Relaxed structures from a DFT study of interstitial N at the Σ3 (112)[1-10] symmetric tilt grain boundary in L12 Al3Sc

They can include metastable forms and reference structures, such as a clean host or a free molecule. Learned potentials proposed many of the starting structures, and made any amorphous part.

A slab (Al180NSc60, net moment 0.7 μB), relaxed in r2SCAN with the first 40 atoms held:
241
Lattice="11.5587 7.0782 0 -11.5587 7.0782 0 0 0 37.88" pbc="T T F"
Sc -2.837 4.815 17.928
Sc 2.929 4.818 17.918
Sc -2.837 11.892 17.928
Sc 2.929 11.896 17.918
Al -5.735 4.847 17.97
Al 0.047 4.75 18.023
Al 5.824 4.847 17.97
Al 0.047 11.828 18.023
Al -9.948 7.14 18.99
Al -1.516 7.138 18.99
Al 1.611 7.14 18.99
Al 10.043 7.139 18.99
Al -7.164 7.185 18.992
Al -4.304 7.18 18.992
Al 4.395 7.185 18.992
Al 7.255 7.18 18.992
Sc 0.047 2.251 20.009
Sc 0.047 9.329 20.009
Al -7.126 4.617 20.231
Al -4.346 4.615 20.234
Al 4.433 4.617 20.231
Al 7.213 4.615 20.234
Al -1.445 4.704 20.295
Al 1.534 4.707 20.292
Al -1.445 11.782 20.295
Al 1.534 11.785 20.292
Sc -2.911 2.212 20.728
Sc 2.998 2.212 20.741
Al -5.736 9.197 20.747
Al 5.823 9.198 20.747
Sc -2.911 9.29 20.728
Sc 2.998 9.29 20.741
Al -7.139 6.947 21.748
Al 4.42 6.946 21.748
Al -10.132 7.026 21.709
Al -1.352 7.026 21.714
Al 1.427 7.026 21.709
Al 10.207 7.026 21.714
Al -4.331 6.947 21.751
Al 7.228 6.947 21.751
Al -2.304 7.049 6.446
Al 8.958 7.093 6.489
Al 0.405 7.636 6.46
Al 0.086 0.615 6.589
Al -5.596 7.165 6.734
Al 6.003 7.155 6.691
Al 1.68 9.725 7.1
Al -1.699 2.469 7.197
Al 1.715 2.508 7.204
Al -4.171 9.36 7.22
Al 4.393 9.421 7.249
Al -7.147 9.46 7.232
Al -1.504 9.507 7.228
Sc -0.097 4.942 7.338
N 1.426 6.23 7.255
Al 7.255 9.456 7.272
Sc -0.049 12.074 7.516
Al 5.792 4.74 7.921
Sc 2.937 4.916 7.946
Al -5.756 4.77 7.976
Sc 3.024 11.945 8.03
Sc -2.979 4.805 8.12
Sc -2.965 11.848 8.091
Al -10.026 7.226 8.813
Al -7.195 7.245 8.949
Al -1.423 7.221 8.946
Al 10.136 7.205 8.92
Al 1.572 7.27 8.852
Al -4.237 7.198 9.032
Al 4.456 7.215 8.969
Al 7.334 7.218 9.015
Sc 0.049 2.52 9.687
Al 2.956 2.489 9.719
Sc 0.07 9.582 9.713
Al 2.966 9.563 9.698
Al -2.848 2.457 9.785
Sc -5.692 9.54 9.804
Al -2.823 9.527 9.79
Sc 5.847 9.566 9.847
Al 1.481 4.85 10.532
Al 4.391 4.835 10.546
Al -1.359 4.874 10.514
Al -1.361 11.95 10.492
Al 1.464 11.966 10.469
Al -4.29 4.843 10.621
Al 7.27 4.839 10.595
Al -7.187 4.863 10.572
Al 0.06 0.145 11.379
Sc -8.628 7.214 11.438
Al 0.051 7.206 11.388
Sc 2.934 7.196 11.401
Al 5.825 7.194 11.447
Al -5.74 7.204 11.451
Sc -2.841 7.189 11.485
Sc 8.722 7.192 11.476
Al 1.486 2.496 12.237
Al 1.493 9.566 12.229
Al -1.383 2.488 12.259
Al 4.379 9.549 12.292
Al 7.276 9.548 12.316
Al -7.171 9.553 12.284
Al -4.28 9.55 12.304
Al -1.376 9.558 12.262
Sc -5.739 4.843 13.092
Al -2.829 4.827 13.095
Al 2.926 4.834 13.057
Sc 5.831 4.842 13.087
Sc 0.049 4.851 13.066
Al -2.826 11.904 13.085
Sc 0.053 11.931 13.051
Al 2.922 11.914 13.064
Al -10.072 7.217 13.932
Al -7.191 7.217 13.938
Al -1.385 7.215 13.948
Al 1.487 7.216 13.926
Al 4.365 7.21 13.928
Al 10.173 7.216 13.945
Al -4.282 7.216 13.953
Al 7.283 7.212 13.952
Al 0.047 2.479 14.803
Sc 2.938 2.486 14.828
Al -5.733 9.574 14.818
Sc -2.841 9.558 14.847
Al 0.047 9.556 14.803
Sc 2.936 9.562 14.829
Al 5.822 9.573 14.819
Sc -2.845 2.478 14.851
Al -7.186 4.871 15.548
Al 1.48 4.852 15.549
Al 4.377 4.868 15.547
Al 1.478 11.93 15.547
Al -1.384 4.848 15.56
Al -4.283 4.866 15.557
Al 7.278 4.867 15.555
Al -1.384 11.929 15.554
Sc -5.734 7.22 16.416
Sc 5.823 7.219 16.414
Sc 0.047 0.116 16.477
Al -8.61 7.22 16.455
Al -2.857 7.216 16.467
Sc 0.047 7.194 16.477
Al 2.947 7.219 16.453
Al 8.702 7.215 16.465
Al 1.544 9.474 17.45
Al -1.449 2.395 17.457
Al 1.544 2.396 17.45
Al -1.448 9.473 17.456
Al -7.156 9.508 17.559
Al -4.308 9.504 17.575
Al 4.402 9.506 17.554
Al 7.249 9.503 17.575
Al -2.857 4.576 22.625
Al 2.943 4.574 22.623
Al -2.857 11.654 22.625
Al 2.944 11.652 22.623
Sc -5.739 4.564 22.656
Sc 0.046 4.616 22.652
Sc 5.819 4.564 22.656
Sc 0.046 11.694 22.651
Al -1.382 2.222 23.289
Al 1.465 2.22 23.291
Al -4.29 9.28 23.35
Al -1.382 9.3 23.288
Al 1.465 9.298 23.291
Al 7.269 9.28 23.35
Al -7.175 9.281 23.356
Al 4.383 9.281 23.355
Sc -8.63 6.974 24.237
Al -5.73 6.966 24.233
Al 0.036 6.984 24.223
Sc 2.929 6.974 24.237
Al 5.828 6.965 24.233
Al 0.036 14.062 24.223
Sc -2.843 6.971 24.262
Sc 8.715 6.971 24.262
Al -7.177 4.61 25.11
Al -4.294 4.611 25.101
Al -1.399 4.611 25.089
Al 1.488 4.612 25.101
Al 4.381 4.61 25.11
Al 7.265 4.61 25.101
Al -1.4 11.69 25.089
Al 1.488 11.691 25.1
Al -2.841 2.235 25.895
Sc 0.035 2.249 25.861
Al 2.933 2.243 25.914
Sc -5.723 9.32 25.879
Al -2.841 9.313 25.895
Sc 0.035 9.328 25.861
Al 2.933 9.321 25.914
Sc 5.836 9.32 25.879
Al -10.111 6.968 26.728
Al -7.14 6.963 26.731
Al 1.448 6.968 26.728
Al 4.419 6.963 26.731
Al -4.29 6.959 26.797
Al -1.399 6.962 26.791
Al 7.269 6.959 26.797
Al 10.16 6.962 26.791
Sc -2.843 4.563 27.541
Sc -2.843 11.641 27.541
Al -5.717 4.586 27.649
Al 0.028 4.587 27.64
Sc 2.933 4.627 27.608
Al 5.842 4.586 27.65
Al 0.028 11.666 27.639
Sc 2.933 11.706 27.608
Al -1.379 2.226 28.45
Al 1.449 2.273 28.44
Al -1.379 9.305 28.45
Al -7.139 9.352 28.442
Al 1.449 9.352 28.44
Al 4.42 9.352 28.442
Al -4.306 9.302 28.455
Al 7.253 9.302 28.455
Al -8.625 7.113 28.991
Al 2.934 7.114 28.991
Al -2.844 6.848 29.329
Al 8.715 6.848 29.329
Sc -5.774 6.954 29.366
Sc 0.089 6.952 29.363
Sc 5.785 6.954 29.366
Sc 0.089 14.031 29.363
Al -7.057 4.49 30.185
Al -4.261 4.541 30.177
Al -1.426 4.542 30.18
Al 1.365 4.492 30.178
Al 4.501 4.49 30.185
Al 7.298 4.541 30.177
Al -1.426 11.62 30.18
Al 1.365 11.57 30.178
Sc -2.841 2.107 30.911
Sc 2.938 2.116 30.923
Al 0.013 2.339 30.922
Sc -2.84 9.185 30.911
Sc 2.938 9.194 30.923
Al -5.701 9.417 30.928
Al 0.013 9.417 30.922
Al 5.858 9.417 30.928
Al -8.631 6.218 31.403
Al 2.927 6.219 31.403

A slab (Al180NSc60, net moment 0.5 μB), relaxed in r2SCAN with the first 40 atoms held:
241
Lattice="11.5587 7.0782 0 -11.5587 7.0782 0 0 0 37.88" pbc="T T F"
Sc -2.837 4.815 17.928
Sc 2.929 4.818 17.918
Sc -2.837 11.892 17.928
Sc 2.929 11.896 17.918
Al -5.735 4.847 17.97
Al 0.047 4.75 18.023
Al 5.824 4.847 17.97
Al 0.047 11.828 18.023
Al -9.948 7.14 18.99
Al -1.516 7.138 18.99
Al 1.611 7.14 18.99
Al 10.043 7.139 18.99
Al -7.164 7.185 18.992
Al -4.304 7.18 18.992
Al 4.395 7.185 18.992
Al 7.255 7.18 18.992
Sc 0.047 2.251 20.009
Sc 0.047 9.329 20.009
Al -7.126 4.617 20.231
Al -4.346 4.615 20.234
Al 4.433 4.617 20.231
Al 7.213 4.615 20.234
Al -1.445 4.704 20.295
Al 1.534 4.707 20.292
Al -1.445 11.782 20.295
Al 1.534 11.785 20.292
Sc -2.911 2.212 20.728
Sc 2.998 2.212 20.741
Al -5.736 9.197 20.747
Al 5.823 9.198 20.747
Sc -2.911 9.29 20.728
Sc 2.998 9.29 20.741
Al -7.139 6.947 21.748
Al 4.42 6.946 21.748
Al -10.132 7.026 21.709
Al -1.352 7.026 21.714
Al 1.427 7.026 21.709
Al 10.207 7.026 21.714
Al -4.331 6.947 21.751
Al 7.228 6.947 21.751
Al -2.538 7.12 6.462
Al 8.935 7.114 6.509
Al 0.088 0.656 6.589
Al 0.117 7.719 6.577
Al -5.398 7.053 6.663
Al 6.167 7.075 6.681
Al 1.749 2.579 7.099
Al 1.751 9.63 7.131
Al -1.704 2.517 7.173
Al -1.659 9.595 7.168
Al 4.436 9.589 7.231
Al -7.136 9.252 7.265
Al 7.233 9.426 7.262
Al -4.299 9.453 7.263
Sc -0.046 4.966 7.436
N 4.756 6.05 7.365
Sc -0.042 12.06 7.459
Al 5.895 4.673 8.04
Al -5.794 4.785 8.025
Sc 3.127 4.853 7.985
Sc 2.984 11.946 8.041
Sc -3.009 4.832 8.094
Sc -2.944 11.887 8.13
Al -10.01 7.225 8.805
Al 1.502 7.188 8.811
Al 4.391 7.265 8.835
Al -1.417 7.201 8.902
Al 10.152 7.2 8.925
Al -7.151 7.178 8.967
Al -4.243 7.242 9.048
Al 7.395 7.254 9.052
Al 2.933 2.45 9.718
Sc 0.051 2.499 9.663
Al 2.945 9.548 9.679
Sc 0.05 9.589 9.675
Al -2.843 2.475 9.788
Al -2.855 9.542 9.783
Sc 5.837 9.553 9.834
Sc -5.751 9.55 9.86
Al -1.354 4.874 10.473
Al 1.457 4.866 10.454
Al -1.361 11.949 10.51
Al 1.45 11.965 10.473
Al -7.206 4.847 10.586
Al -4.296 4.844 10.613
Al 4.36 4.814 10.617
Al 7.27 4.848 10.623
Al 0.062 0.145 11.386
Al 0.067 7.216 11.368
Sc 2.948 7.194 11.38
Al 5.835 7.177 11.418
Sc -8.638 7.209 11.45
Al -5.748 7.195 11.463
Sc -2.828 7.193 11.471
Sc 8.744 7.197 11.496
Al -1.377 2.493 12.25
Al 1.477 2.5 12.231
Al 1.487 9.568 12.219
Al -4.281 9.549 12.319
Al 4.376 9.534 12.276
Al 7.276 9.544 12.307
Al -7.192 9.552 12.305
Al -1.376 9.56 12.256
Sc -5.741 4.834 13.089
Al -2.828 4.827 13.087
Al 2.916 4.839 13.063
Sc 5.826 4.84 13.102
Sc 0.045 4.857 13.052
Al -2.824 11.903 13.098
Sc 0.05 11.93 13.055
Al 2.917 11.911 13.068
Al -10.072 7.216 13.938
Al -7.199 7.211 13.946
Al -1.385 7.216 13.942
Al 1.493 7.214 13.915
Al 4.368 7.213 13.921
Al -4.279 7.212 13.952
Al 7.281 7.213 13.951
Al 10.178 7.218 13.951
Sc -2.842 2.479 14.847
Al 0.047 2.484 14.804
Sc 2.934 2.488 14.831
Al -5.735 9.571 14.829
Sc -2.839 9.555 14.849
Al 0.051 9.554 14.794
Sc 2.938 9.559 14.823
Al 5.824 9.566 14.817
Al -7.187 4.865 15.547
Al 1.475 4.854 15.547
Al 4.373 4.871 15.548
Al 1.478 11.926 15.549
Al -1.384 4.849 15.554
Al -4.282 4.865 15.555
Al 7.277 4.864 15.56
Al -1.382 11.926 15.557
Sc -5.735 7.216 16.417
Al 2.948 7.218 16.449
Sc 5.824 7.218 16.412
Sc 0.047 0.117 16.478
Al -8.612 7.219 16.456
Al -2.856 7.214 16.464
Sc 0.048 7.195 16.474
Al 8.702 7.216 16.467
Al 1.545 9.473 17.446
Al -1.449 2.396 17.457
Al 1.543 2.397 17.451
Al -1.448 9.472 17.455
Al -7.156 9.506 17.563
Al -4.309 9.503 17.57
Al 4.403 9.506 17.555
Al 7.247 9.503 17.575
Al -2.857 4.576 22.625
Al 2.944 4.574 22.624
Al -2.857 11.654 22.625
Al 2.944 11.652 22.623
Sc -5.739 4.563 22.656
Sc 0.046 4.616 22.652
Sc 5.82 4.563 22.656
Sc 0.046 11.694 22.651
Al -1.382 2.222 23.289
Al 1.465 2.22 23.291
Al -1.382 9.3 23.289
Al 1.466 9.298 23.291
Al -7.175 9.281 23.355
Al -4.29 9.28 23.35
Al 4.383 9.28 23.356
Al 7.269 9.28 23.351
Sc -8.63 6.974 24.237
Al -5.73 6.965 24.233
Al 0.036 6.984 24.223
Sc 2.929 6.974 24.238
Al 5.829 6.965 24.233
Al 0.036 14.062 24.223
Sc -2.843 6.971 24.261
Sc 8.716 6.971 24.262
Al -7.177 4.61 25.11
Al -4.293 4.61 25.101
Al -1.399 4.611 25.089
Al 1.488 4.612 25.101
Al 4.382 4.61 25.111
Al 7.265 4.61 25.101
Al -1.399 11.689 25.089
Al 1.488 11.691 25.1
Al -2.841 2.235 25.895
Sc 0.035 2.249 25.861
Al 2.933 2.243 25.914
Sc -5.723 9.32 25.879
Al -2.841 9.313 25.895
Sc 0.035 9.328 25.861
Al 2.933 9.321 25.914
Sc 5.836 9.32 25.879
Al -10.111 6.968 26.728
Al -7.14 6.963 26.731
Al 1.448 6.968 26.729
Al 4.419 6.963 26.732
Al -4.289 6.959 26.797
Al -1.398 6.962 26.791
Al 7.269 6.959 26.797
Al 10.16 6.962 26.791
Sc -2.843 4.563 27.541
Sc -2.843 11.641 27.541
Al -5.717 4.586 27.649
Al 0.029 4.587 27.64
Sc 2.933 4.627 27.608
Al 5.842 4.586 27.65
Al 0.029 11.665 27.639
Sc 2.933 11.705 27.608
Al 1.449 2.273 28.44
Al -1.379 9.305 28.45
Al -7.139 9.352 28.442
Al 1.449 9.352 28.44
Al 4.42 9.352 28.442
Al -1.379 2.226 28.45
Al -4.305 9.302 28.455
Al 7.253 9.302 28.455
Al -8.625 7.113 28.991
Al 2.934 7.113 28.991
Al -2.843 6.848 29.329
Al 8.715 6.848 29.329
Sc -5.774 6.953 29.366
Sc 0.089 6.952 29.363
Sc 5.785 6.954 29.366
Sc 0.089 14.031 29.363
Al -7.058 4.49 30.185
Al -4.261 4.541 30.177
Al -1.426 4.542 30.18
Al 1.366 4.492 30.178
Al 4.502 4.49 30.185
Al 7.298 4.541 30.177
Al -1.426 11.62 30.18
Al 1.366 11.57 30.178
Sc -2.84 2.107 30.911
Sc 2.938 2.116 30.923
Al 0.013 2.339 30.922
Sc -2.84 9.185 30.911
Sc 2.938 9.194 30.923
Al -5.7 9.417 30.928
Al 0.013 9.417 30.922
Al 5.858 9.417 30.928
Al -8.632 6.219 31.404
Al 2.927 6.218 31.403

A slab (Al180NSc60, net moment 0.8 μB), relaxed in r2SCAN with the first 40 atoms held:
241
Lattice="11.5587 7.0782 0 -11.5587 7.0782 0 0 0 37.88" pbc="T T F"
Sc -2.837 4.815 17.928
Sc 2.929 4.818 17.918
Sc -2.837 11.892 17.928
Sc 2.929 11.896 17.918
Al -5.735 4.847 17.97
Al 0.047 4.75 18.023
Al 5.824 4.847 17.97
Al 0.047 11.828 18.023
Al -9.948 7.14 18.99
Al -1.516 7.138 18.99
Al 1.611 7.14 18.99
Al 10.043 7.139 18.99
Al -7.164 7.185 18.992
Al -4.304 7.18 18.992
Al 4.395 7.185 18.992
Al 7.255 7.18 18.992
Sc 0.047 2.251 20.009
Sc 0.047 9.329 20.009
Al -7.126 4.617 20.231
Al -4.346 4.615 20.234
Al 4.433 4.617 20.231
Al 7.213 4.615 20.234
Al -1.445 4.704 20.295
Al 1.534 4.707 20.292
Al -1.445 11.782 20.295
Al 1.534 11.785 20.292
Sc -2.911 2.212 20.728
Sc 2.998 2.212 20.741
Al -5.736 9.197 20.747
Al 5.823 9.198 20.747
Sc -2.911 9.29 20.728
Sc 2.998 9.29 20.741
Al -7.139 6.947 21.748
Al 4.42 6.946 21.748
Al -10.132 7.026 21.709
Al -1.352 7.026 21.714
Al 1.427 7.026 21.709
Al 10.207 7.026 21.714
Al -4.331 6.947 21.751
Al 7.228 6.947 21.751
Al -2.56 7.114 6.482
Al 8.999 7.114 6.482
Al 0.108 0.629 6.584
Al 0.109 7.707 6.584
Al -5.494 7.108 6.698
Al 6.065 7.108 6.699
Al 1.718 2.564 7.124
Al 1.718 9.642 7.125
Al -1.658 2.513 7.182
Al -7.132 9.4 7.235
Al 4.427 9.4 7.235
Al -1.657 9.591 7.182
Al -4.277 9.435 7.282
Al 7.281 9.435 7.282
Sc -0.049 4.976 7.474
Sc -0.049 12.054 7.474
Al -5.761 4.739 7.982
Al 5.798 4.739 7.982
Sc 3.022 4.819 8.019
Sc 3.021 11.897 8.019
Sc -2.984 4.816 8.106
Sc -2.984 11.894 8.106
Al -10.012 7.201 8.794
Al 1.546 7.201 8.794
Al -7.165 7.205 8.935
Al -1.416 7.204 8.917
Al 4.393 7.205 8.935
Al 10.142 7.204 8.917
Al -4.237 7.224 9.043
Al 7.322 7.224 9.043
Sc 0.058 2.498 9.682
Al 2.951 2.455 9.706
Al 2.951 9.533 9.706
Sc 0.058 9.576 9.682
Al -2.844 2.459 9.78
Sc -5.725 9.545 9.845
Al -2.844 9.538 9.78
Sc 5.834 9.546 9.846
Al -1.358 4.869 10.49
Al 1.458 4.877 10.46
Al -1.358 11.947 10.49
Al 1.458 11.955 10.46
Al -7.194 4.842 10.57
Al -4.292 4.839 10.613
Al 4.365 4.842 10.57
Al 7.267 4.839 10.613
Al 0.062 0.139 11.379
Sc -8.629 7.207 11.428
Al 0.062 7.217 11.379
Sc 2.93 7.206 11.429
Al -5.74 7.195 11.453
Sc -2.831 7.193 11.476
Al 5.819 7.195 11.454
Sc 8.727 7.193 11.476
Al 1.485 2.496 12.231
Al 1.485 9.574 12.231
Al -1.378 2.487 12.253
Al -7.184 9.548 12.297
Al -4.282 9.547 12.312
Al 4.374 9.548 12.297
Al 7.276 9.548 12.312
Al -1.378 9.565 12.253
Sc -5.737 4.84 13.09
Al -2.827 4.825 13.088
Al 2.92 4.835 13.066
Sc 5.822 4.84 13.09
Sc 0.051 4.854 13.052
Al -2.827 11.903 13.088
Sc 0.05 11.933 13.052
Al 2.92 11.913 13.065
Al -10.071 7.218 13.929
Al -7.194 7.213 13.937
Al -1.385 7.216 13.943
Al 1.487 7.217 13.929
Al 4.365 7.213 13.937
Al 10.174 7.215 13.943
Al -4.278 7.213 13.951
Al 7.28 7.213 13.951
Sc -2.842 2.479 14.847
Al 0.047 2.481 14.798
Sc 2.936 2.484 14.834
Al -5.735 9.572 14.82
Sc -2.842 9.557 14.847
Al 0.047 9.559 14.798
Sc 2.936 9.562 14.834
Al 5.824 9.572 14.82
Al -7.186 4.87 15.548
Al 1.477 4.853 15.547
Al 4.373 4.869 15.548
Al 1.477 11.931 15.547
Al -1.383 4.849 15.555
Al -4.282 4.866 15.556
Al 7.277 4.866 15.556
Al -1.383 11.927 15.555
Sc -5.735 7.219 16.415
Sc 5.824 7.218 16.415
Sc 0.047 0.117 16.475
Al -8.611 7.219 16.454
Al -2.856 7.215 16.464
Sc 0.047 7.195 16.475
Al 2.948 7.218 16.454
Al 8.702 7.215 16.465
Al -1.448 2.395 17.455
Al 1.544 2.396 17.451
Al -1.448 9.473 17.455
Al 1.544 9.474 17.451
Al -7.156 9.507 17.561
Al -4.309 9.503 17.574
Al 4.402 9.506 17.56
Al 7.25 9.504 17.574
Al -2.86 4.575 22.625
Sc 0.041 4.613 22.643
Al 2.944 4.574 22.611
Sc 5.824 4.56 22.648
Al -2.854 11.652 22.626
Al 2.944 11.65 22.629
Sc -5.741 4.563 22.66
Sc 0.046 11.693 22.655
Al -1.384 2.222 23.291
Al 1.467 2.217 23.287
Al -1.383 9.299 23.294
Al 1.463 9.297 23.295
Al -7.175 9.277 23.351
Al -4.29 9.279 23.351
Al 4.385 9.281 23.36
Al 7.268 9.279 23.354
Sc -8.629 6.966 24.246
Al -5.732 6.963 24.239
Al 0.034 6.982 24.224
Sc 2.929 6.973 24.237
Al 5.831 6.965 24.235
Al 0.039 14.06 24.227
Sc -2.851 6.97 24.263
Sc 8.723 6.971 24.262
Al -7.178 4.605 25.126
Al -4.294 4.606 25.11
Al -1.405 4.608 25.086
Al 1.487 4.606 25.066
Al 4.384 4.605 25.076
Al 7.271 4.609 25.098
Al -1.399 11.685 25.098
Al 1.489 11.685 25.115
Al -2.839 2.236 25.895
Sc 0.044 2.248 25.862
Al 2.932 2.227 25.9
Sc -5.733 9.318 25.881
Al -2.844 9.316 25.895
Sc 0.036 9.322 25.874
Al 2.932 9.322 25.916
Sc 5.834 9.316 25.893
Al 1.467 6.976 26.727
Al 4.403 6.969 26.732
Al -10.102 6.961 26.75
Al -7.149 6.954 26.753
Al -4.301 6.95 26.804
Al -1.411 6.965 26.781
Al 7.282 6.963 26.786
Al 10.17 6.954 26.796
Sc 2.934 4.614 27.495
Sc -2.833 4.564 27.562
Al 0.034 4.595 27.586
Al 5.836 4.594 27.596
Sc -2.855 11.643 27.562
Sc 2.932 11.694 27.639
Al -5.724 4.571 27.672
Al 0.034 11.65 27.661
Al -1.371 2.216 28.447
Al 1.464 2.292 28.456
Al -4.314 9.291 28.452
Al -1.386 9.308 28.456
Al 1.471 9.314 28.461
Al 4.398 9.316 28.466
Al 7.258 9.308 28.463
Al -7.155 9.373 28.46
Al -8.625 7.137 29.038
Al 2.935 6.984 29.078
Al -2.851 6.846 29.341
Al 8.722 6.845 29.344
Sc 0.061 6.946 29.308
Sc 5.814 6.948 29.315
Sc -5.775 6.933 29.375
Sc 0.088 14.008 29.367
Al 1.43 4.556 30.122
Al 4.439 4.554 30.125
Al -7.065 4.46 30.224
Al -4.262 4.535 30.197
Al -1.374 4.554 30.192
Al 7.25 4.553 30.193
Al 1.374 11.542 30.22
Al -1.425 11.616 30.198
Sc -2.837 2.115 30.913
Al -0.008 2.316 30.864
Sc -2.843 9.192 30.913
Al -5.675 9.397 30.875
Al 0.009 9.38 30.919
Al 5.862 9.38 30.928
Sc 2.936 2.322 31.033
Sc 2.936 9.105 30.985
N 2.934 4.384 31.35
Al -8.628 6.206 31.437
Al 2.935 6.256 31.677
